Relaxed crystal structures

TaMoO (P63/mmc), relaxed in r2SCAN:
{"group": "P6_3/mmc", "cell": {"a": 3.054, "c": 23.632}, "sites": [["Ta", "4e", 0, 0, 0.1356], ["Mo", "4f", "1/3", "2/3", 0.0429], ["O", "4f", "1/3", "2/3", 0.6798]]}

TaMoO (Pmn21), relaxed in r2SCAN:
{"group": "Pmn2_1", "cell": {"a": 3.088, "b": 17.033, "c": 4.686}, "sites": [["Ta", "2a", 0, 0.0712, 0.0294], ["O", "2a", 0, 0.988, 0.7319], ["O", "2a", 0, 0.8537, 0.3528], ["O", "2a", 0, 0.1558, 0.338], ["Ta", "2a", 0, 0.7645, -0.0008], ["Ta", "2a", 0, 0.2407, 0], ["Mo", "2a", 0, 0.3711, 0.4878], ["Mo", "2a", 0, 0.6275, 0.4865], ["Mo", "2a", 0, 0.5004, -0.016]]}

TaMoO (Cmc21), relaxed in r2SCAN:
{"group": "Cmc2_1", "cell": {"a": 3.122, "b": 150.974, "c": 4.617}, "sites": [["Mo", "4a", 0, 0.0074, 0.4955], ["Mo", "4a", 0, 0.5071, -0.0045], ["Ta", "4a", 0, 0.0222, -0.0045], ["Mo", "4a", 0, 0.5219, 0.4955], ["Ta", "4a", 0, 0.0371, 0.4953], ["Mo", "4a", 0, 0.5374, -0.0046], ["Mo", "4a", 0, 0.0521, -0.0049], ["Mo", "4a", 0, 0.552, 0.4952], ["Ta", "4a", 0, 0.067, 0.4951], ["Mo", "4a", 0, 0.5667, -0.0048], ["Ta", "4a", 0, 0.0819, -0.0049], ["Mo", "4a", 0, 0.5822, 0.4952], ["Mo", "4a", 0, 0.0968, 0.4952], ["Mo", "4a", 0, 0.5968, -0.005], ["Ta", "4a", 0, 0.1116, -0.0042], ["Mo", "4a", 0, 0.6116, 0.4956], ["Mo", "4a", 0, 0.1264, 0.5], ["Mo", "4a", 0, 0.6265, 0.9985], ["Ta", "4a", 0, 0.1411, 0.0117], ["Ta", "4a", 0, 0.6418, 0.5108], ["O", "4a", 0, 0.1508, 0.3532], ["O", "4a", 0, 0.6521, 0.8628], ["Ta", "4a", 0, 0.1602, 0.0448], ["O", "4a", 0, 0.6666, 0.2535], ["O", "4a", 0, 0.17, 0.7471], ["Ta", "4a", 0, 0.6765, 0.5419], ["O", "4a", 0, 0.1828, 0.3367], ["O", "4a", 0, 0.6865, 0.8378], ["Ta", "4a", 0, 0.1928, 0.0443], ["O", "4a", 0, 0.699, 0.2575], ["O", "4a", 0, 0.2029, 0.758], ["Ta", "4a", 0, 0.7092, 0.5431], ["O", "4a", 0, 0.2154, 0.3253], ["O", "4a", 0, 0.7193, 0.8257], ["Ta", "4a", 0, 0.2255, 0.0423], ["O", "4a", 0, 0.7318, 0.2557], ["O", "4a", 0, 0.2356, 0.7553], ["Ta", "4a", 0, 0.7418, 0.5425], ["O", "4a", 0, 0.2481, 0.3323]]}

TaMoO (P21/c), relaxed in r2SCAN:
{"group": "P2_1/c", "cell": {"a": 39.916, "b": 4.605, "c": 5.629, "beta": 90.39}, "sites": [["O", "4e", 0.0134, 0.18, 0.8486], ["Ta", "4e", 0.0351, 0.0071, 0.1669], ["O", "4e", 0.0451, 0.8079, 0.4434], ["O", "4e", 0.0792, 0.1584, 0.1173], ["O", "4e", 0.1169, 0.8212, 0.7836], ["Ta", "4e", 0.123, 0.0053, 0.0842], ["O", "4e", 0.1423, 0.1794, 0.3851], ["O", "4e", 0.1783, 0.9471, 0.0816], ["Ta", "4e", 0.1944, 0.2645, 0.8482], ["Ta", "4e", 0.2267, 0.7485, 0.0667], ["Mo", "4e", 0.2605, 0.2476, 0.2237], ["Mo", "4e", 0.2924, 0.751, 0.3843], ["Ta", "4e", 0.3244, 0.2498, 0.5644], ["Mo", "4e", 0.3563, 0.7502, 0.7366], ["Mo", "4e", 0.388, 0.2501, 0.904], ["Mo", "4e", 0.4199, 0.7499, 0.0717], ["Ta", "4e", 0.4516, 0.2501, 0.2444], ["Mo", "4e", 0.4839, 0.7498, 0.4215]]}

TaMoO (P21), relaxed in r2SCAN:
{"group": "P2_1", "cell": {"a": 39.971, "b": 4.618, "c": 5.599, "beta": 90.47}, "sites": [["O", "2a", 0.0134, 0.18, 0.5979], ["O", "2a", 0.0134, 0.3227, 0.0979], ["Ta", "2a", 0.0351, 0.009, 0.9171], ["Ta", "2a", 0.0351, 0.4939, 0.4171], ["O", "2a", 0.045, 0.811, 0.1958], ["O", "2a", 0.045, 0.6917, 0.6958], ["O", "2a", 0.0791, 0.1583, 0.8668], ["O", "2a", 0.0791, 0.3441, 0.3671], ["O", "2a", 0.1168, 0.8238, 0.5309], ["O", "2a", 0.1167, 0.6784, 0.031], ["Ta", "2a", 0.123, 0.0058, 0.8335], ["Ta", "2a", 0.1229, 0.4959, 0.3334], ["O", "2a", 0.1421, 0.1795, 0.1357], ["O", "2a", 0.1423, 0.3227, 0.6354], ["O", "2a", 0.1781, 0.946, 0.8309], ["O", "2a", 0.1782, 0.5557, 0.3297], ["Ta", "2a", 0.1941, 0.2655, 0.598], ["Ta", "2a", 0.1941, 0.2353, 0.098], ["Ta", "2a", 0.2268, 0.75, 0.8148], ["Ta", "2a", 0.2267, 0.7521, 0.3158], ["Mo", "2a", 0.2599, 0.2495, 0.971], ["Mo", "2a", 0.2607, 0.2536, 0.471], ["Mo", "2a", 0.2922, 0.7533, 0.1375], ["Mo", "2a", 0.2916, 0.7516, 0.6363], ["Mo", "2a", 0.3229, 0.2524, 0.3154], ["Ta", "2a", 0.3238, 0.2526, 0.8147], ["Mo", "2a", 0.3557, 0.7531, 0.4853], ["Mo", "2a", 0.3548, 0.7523, 0.9849], ["Mo", "2a", 0.3876, 0.2528, 0.6504], ["Ta", "2a", 0.3874, 0.2528, 0.1517], ["Ta", "2a", 0.4198, 0.7528, 0.827], ["Mo", "2a", 0.4195, 0.753, 0.3278], ["Mo", "2a", 0.4518, 0.2531, 0.9943], ["Mo", "2a", 0.4518, 0.2528, 0.4941], ["Ta", "2a", 0.4839, 0.753, 0.1626], ["Mo", "2a", 0.4841, 0.7531, 0.661]]}

TaMoO (P4/mmm), relaxed in r2SCAN:
{"group": "P4/mmm", "cell": {"a": 3.015, "c": 4.243}, "sites": [["Ta", "1a", 0, 0, 0], ["Mo", "1d", 0.5, 0.5, 0.5], ["O", "1c", 0.5, 0.5, 0]]}

TaMoO (C2), relaxed in r2SCAN:
{"group": "C2", "cell": {"a": 72.801, "b": 4.6, "c": 5.593, "beta": 90.51}, "sites": [["O", "2a", 0, 0.092, 0], ["O", "2b", 0, 0.9135, 0.5], ["O", "4c", 0.0199, 0.4477, 0.6873], ["O", "4c", 0.0199, 0.5575, 0.1875], ["Ta", "4c", 0.0243, 0.2402, 0.9735], ["Ta", "4c", 0.0243, 0.7651, 0.4736], ["O", "4c", 0.038, 0.0677, 0.2801], ["O", "4c", 0.0379, 0.9376, 0.7801], ["O", "4c", 0.0523, 0.428, 0.9691], ["O", "4c", 0.0523, 0.5777, 0.4689], ["Ta", "4c", 0.0628, 0.2675, 0.2756], ["Ta", "4c", 0.0628, 0.7376, 0.7756], ["O", "4c", 0.0706, 0.0709, 0.5695], ["O", "4c", 0.0706, 0.9347, 0.0694], ["O", "4c", 0.0898, 0.335, 0.2594], ["O", "4c", 0.0898, 0.6671, 0.7629], ["Ta", "4c", 0.0997, 0.0125, 0.5348], ["Ta", "4c", 0.0996, -0.0098, 0.0342], ["Ta", "4c", 0.1176, 0.499, 0.7404], ["Ta", "4c", 0.1178, 0.5037, 0.2413], ["Mo", "4c", 0.1359, -0.0015, 0.8951], ["Mo", "4c", 0.1355, 0.0033, 0.3961], ["Mo", "4c", 0.1529, 0.5007, 0.0614], ["Mo", "4c", 0.1536, 0.4996, 0.5617], ["Ta", "4c", 0.1708, 0.0003, 0.2344], ["Mo", "4c", 0.1706, 0, 0.7342], ["Mo", "4c", 0.1884, 0.5001, 0.4085], ["Ta", "4c", 0.1884, 0.4994, 0.9083], ["Mo", "4c", 0.2059, -0.0003, 0.5736], ["Mo", "4c", 0.2065, -0.0003, 0.0733], ["Mo", "4c", 0.2241, 0.4996, 0.7429], ["Ta", "4c", 0.2236, 0.4994, 0.2436], ["Mo", "4c", 0.2409, -0.0001, 0.9168], ["Mo", "4c", 0.2417, -0.0004, 0.4172]]}

TaMoO (C2), relaxed in r2SCAN:
{"group": "C2", "cell": {"a": 88.882, "b": 4.602, "c": 5.6, "beta": 86.69}, "sites": [["O", "2a", 0, 0.09, 0], ["O", "2b", 0, 0.9067, 0.5], ["O", "4c", 0.0181, 0.4457, 0.6713], ["O", "4c", 0.0155, 0.5598, 0.165], ["Ta", "4c", 0.0201, 0.2321, 0.9706], ["Ta", "4c", 0.02, 0.766, 0.4475], ["O", "4c", 0.0291, 0.056, 0.2382], ["O", "4c", 0.0281, 0.9477, 0.7326], ["O", "4c", 0.0437, 0.4063, 0.9108], ["O", "4c", 0.0436, 0.5938, 0.4026], ["O", "4c", 0.0615, 0.9313, 0.0453], ["O", "4c", 0.0611, 0.0709, 0.5475], ["Ta", "4c", 0.0616, 0.7421, 0.349], ["Ta", "4c", 0.0618, 0.2624, 0.8491], ["O", "4c", 0.0737, 0.564, 0.6259], ["O", "4c", 0.0737, 0.4393, 0.1309], ["O", "4c", 0.0913, 0.805, 0.3102], ["O", "4c", 0.0907, 0.1976, 0.8138], ["Ta", "4c", 0.0959, 0.4645, 0.0869], ["Ta", "4c", 0.0961, 0.5297, 0.59], ["Ta", "4c", 0.1121, -0.0069, 0.2907], ["Mo", "4c", 0.1119, -0.0015, 0.7913], ["Mo", "4c", 0.1267, 0.5001, 0.4292], ["Mo", "4c", 0.127, 0.4976, 0.9303], ["Ta", "4c", 0.1413, -0.0042, 0.5837], ["Mo", "4c", 0.141, -0.0008, 0.0834], ["Ta", "4c", 0.1558, 0.4986, 0.2434], ["Mo", "4c", 0.1557, 0.4995, 0.7434], ["Ta", "4c", 0.1702, -0.001, 0.8994], ["Mo", "4c", 0.1705, -0.001, 0.4], ["Mo", "4c", 0.1848, 0.4986, 0.052], ["Mo", "4c", 0.1849, 0.4986, 0.5532], ["Ta", "4c", 0.1992, -0.0016, 0.2047], ["Mo", "4c", 0.1994, -0.0021, 0.7034], ["Ta", "4c", 0.2138, 0.4985, 0.865], ["Mo", "4c", 0.2137, 0.4979, 0.3667], ["Mo", "4c", 0.2282, -0.0018, 0.5172], ["Mo", "4c", 0.2283, -0.0019, 0.0173], ["Ta", "4c", 0.2428, 0.4981, 0.1702], ["Mo", "4c", 0.2428, 0.4981, 0.6681]]}

TaMoO (P21), relaxed in r2SCAN:
{"group": "P2_1", "cell": {"a": 82.422, "b": 4.587, "c": 2.863, "beta": 90.49}, "sites": [["O", "2a", 0.0039, 0.2724, 0.751], ["Ta", "2a", 0.0157, 0.0271, 0.2539], ["O", "2a", 0.0274, 0.7807, 0.7568], ["O", "2a", 0.0353, 0.2812, 0.2587], ["Ta", "2a", 0.0471, 0.5272, 0.7617], ["O", "2a", 0.0589, 0.7734, 0.2646], ["O", "2a", 0.0668, 0.2737, 0.7666], ["Ta", "2a", 0.0784, 0.0272, 0.2696], ["O", "2a", 0.0903, 0.7825, 0.7725], ["O", "2a", 0.0981, 0.2832, 0.2745], ["Ta", "2a", 0.1098, 0.5284, 0.7774], ["O", "2a", 0.1212, 0.7736, 0.2802], ["O", "2a", 0.1291, 0.262, 0.782], ["Ta", "2a", 0.1415, 0.028, 0.285], ["O", "2a", 0.1506, 0.7733, 0.787], ["O", "2a", 0.1602, 0.3021, 0.2909], ["Ta", "2a", 0.1738, 0.5174, 0.7931], ["O", "2a", 0.1756, 0.8104, 0.2925], ["O", "2a", 0.1903, 0.1993, 0.796], ["Ta", "2a", 0.1996, 0.9079, 0.3042], ["Ta", "2a", 0.2138, 0.4152, 0.7527], ["Mo", "2a", 0.2307, 0.9159, 0.0506], ["Mo", "2a", 0.2459, 0.4169, 0.3724], ["Ta", "2a", 0.2614, 0.9161, 0.731], ["Mo", "2a", 0.2766, 0.4159, 0.0758], ["Mo", "2a", 0.292, 0.9159, 0.4096], ["Mo", "2a", 0.3073, 0.4163, 0.7453], ["Ta", "2a", 0.3226, 0.9164, 0.0908], ["Mo", "2a", 0.3381, 0.4163, 0.4424], ["Mo", "2a", 0.3537, 0.9162, 0.7597], ["Ta", "2a", 0.3691, 0.4161, 0.1103], ["Mo", "2a", 0.3844, 0.916, 0.4613], ["Mo", "2a", 0.4, 0.4159, 0.779], ["Ta", "2a", 0.4155, 0.9159, 0.1291], ["Mo", "2a", 0.4308, 0.4159, 0.4746], ["Mo", "2a", 0.4461, 0.9159, 0.8094], ["Mo", "2a", 0.4614, 0.4158, 0.1458], ["Ta", "2a", 0.4767, 0.9157, 0.49], ["Mo", "2a", 0.4923, 0.4156, 0.843]]}

TaMoO (P-1), relaxed in r2SCAN:
{"group": "P-1", "cell": {"a": 4.427, "b": 5.711, "c": 26.563, "alpha": 84.22, "beta": 90, "gamma": 90.01}, "sites": [["Ta", "2i", 0.0106, 0.321, 0.0541], ["Ta", "2i", 0.2494, 0.2163, 0.768], ["Ta", "2i", 0.25, 0.5358, 0.178], ["Ta", "2i", 0.2496, 0.0348, 0.178], ["Ta", "2i", 0.25, 0.4652, 0.5738], ["Ta", "2i", 0.25, 0.8435, 0.4755], ["Ta", "2i", 0.251, 0.7158, 0.7675], ["Ta", "2i", 0.4897, 0.8209, 0.0541], ["Mo", "2i", 0.2495, 0.1073, 0.2802], ["Mo", "2i", 0.2502, 0.0834, 0.6695], ["Mo", "2i", 0.2499, 0.2265, 0.3781], ["Mo", "2i", 0.25, 0.3434, 0.4741], ["Mo", "2i", 0.25, 0.5839, 0.6709], ["Mo", "2i", 0.2502, 0.6066, 0.2808], ["Mo", "2i", 0.25, 0.727, 0.3759], ["Mo", "2i", 0.25, 0.9647, 0.5758], ["O", "2i", 0.2074, 0.6284, 0.0177], ["O", "2i", 0.2196, 0.3127, 0.1181], ["O", "2i", 0.2247, 0.9433, 0.9282], ["O", "2i", 0.249, 0.4417, 0.8262], ["O", "2i", 0.2512, 0.942, 0.826], ["O", "2i", 0.2752, 0.4433, 0.9282], ["O", "2i", 0.2801, 0.8122, 0.118], ["O", "2i", 0.2926, 0.1284, 0.0177]]}

TaMoO (C2), relaxed in r2SCAN:
{"group": "C2", "cell": {"a": 86.202, "b": 4.497, "c": 5.655, "beta": 89.37}, "sites": [["O", "2a", 0, 0.08, 0], ["O", "2b", 0, 0.9319, 0.5], ["O", "4c", 0.0154, 0.4537, 0.6773], ["O", "4c", 0.0154, 0.5581, 0.1773], ["Ta", "4c", 0.0202, 0.2455, 0.9485], ["Ta", "4c", 0.0202, 0.7663, 0.4486], ["O", "4c", 0.0309, 0.0679, 0.2538], ["O", "4c", 0.0309, 0.944, 0.7538], ["O", "4c", 0.0425, 0.4495, 0.9606], ["O", "4c", 0.0425, 0.5624, 0.4606], ["Ta", "4c", 0.0533, 0.2669, 0.2596], ["Ta", "4c", 0.0533, 0.7447, 0.7596], ["O", "4c", 0.0584, 0.0439, 0.524], ["O", "4c", 0.0584, 0.9679, 0.0239], ["O", "4c", 0.073, 0.4706, 0.2299], ["O", "4c", 0.073, 0.5418, 0.7292], ["O", "4c", 0.09, 0.0091, 0.9548], ["O", "4c", 0.09, 0.0028, 0.4542], ["Ta", "4c", 0.0914, 0.5057, 0.9758], ["Ta", "4c", 0.0914, 0.5073, 0.4747], ["Ta", "4c", 0.1079, 0.0055, 0.1987], ["Ta", "4c", 0.108, 0.0075, 0.6985], ["Mo", "4c", 0.1228, 0.506, 0.3486], ["Mo", "4c", 0.1225, 0.5069, 0.851], ["Mo", "4c", 0.1376, 0.0063, 0.5131], ["Mo", "4c", 0.1383, 0.0066, 0.0119], ["Ta", "4c", 0.1527, 0.5065, 0.679], ["Mo", "4c", 0.1524, 0.5064, 0.1783], ["Ta", "4c", 0.1675, 0.0064, 0.3487], ["Mo", "4c", 0.1674, 0.0064, 0.8501], ["Mo", "4c", 0.1825, 0.5065, 0.0107], ["Mo", "4c", 0.1825, 0.5065, 0.5101], ["Ta", "4c", 0.1976, 0.0064, 0.6722], ["Mo", "4c", 0.1976, 0.0065, 0.1703], ["Ta", "4c", 0.2126, 0.5065, 0.3405], ["Mo", "4c", 0.2126, 0.5065, 0.8425], ["Mo", "4c", 0.2275, 0.0065, 0.5033], ["Mo", "4c", 0.2275, 0.0065, 0.003], ["Ta", "4c", 0.2425, 0.5065, 0.6664], ["Mo", "4c", 0.2425, 0.5065, 0.1638]]}
